Relaxed crystal structures

SnSiO4 (P3121), relaxed in r2SCAN:
{"group": "P3_121", "cell": {"a": 5.077, "c": 11.672}, "sites": [["Sn", "3a", 0.4478, 0, "1/3"], ["Si", "3b", 0.4451, 0, "5/6"], ["O", "6c", 0.0706, 0.6651, 0.2774], ["O", "6c", 0.1141, 0.715, 0.7992]]}

PbSnO4 (P3121), relaxed in r2SCAN:
{"group": "P3_121", "cell": {"a": 5.2, "c": 12.681}, "sites": [["Pb", "3a", 0.419, 0, "1/3"], ["Sn", "3b", 0.4147, 0, "5/6"], ["O", "6c", 0.0139, 0.6448, 0.2919], ["O", "6c", 0.0228, 0.6651, 0.7994]]}

SnGeO4 (P3121), relaxed in r2SCAN:
{"group": "P3_121", "cell": {"a": 5.116, "c": 11.959}, "sites": [["Ge", "3a", 0.4382, 0, "1/3"], ["Sn", "3b", 0.4419, 0, "5/6"], ["O", "6c", 0.0838, 0.6961, 0.299], ["O", "6c", 0.058, 0.6643, 0.7846]]}

PbSiO4 (P3121), relaxed in r2SCAN:
{"group": "P3_121", "cell": {"a": 5.008, "c": 11.959}, "sites": [["Pb", "3a", 0.4367, 0, "1/3"], ["Si", "3b", 0.4267, 0, "5/6"], ["O", "6c", 0.035, 0.6306, 0.2781], ["O", "6c", 0.0856, 0.705, 0.8085]]}

SnO2 (P3121), relaxed in r2SCAN:
{"group": "P3_121", "cell": {"a": 5.271, "c": 6.245}, "sites": [["Sn", "3a", 0.4301, 0, "1/3"], ["O", "6c", 0.3812, 0.3297, 0.2531]]}
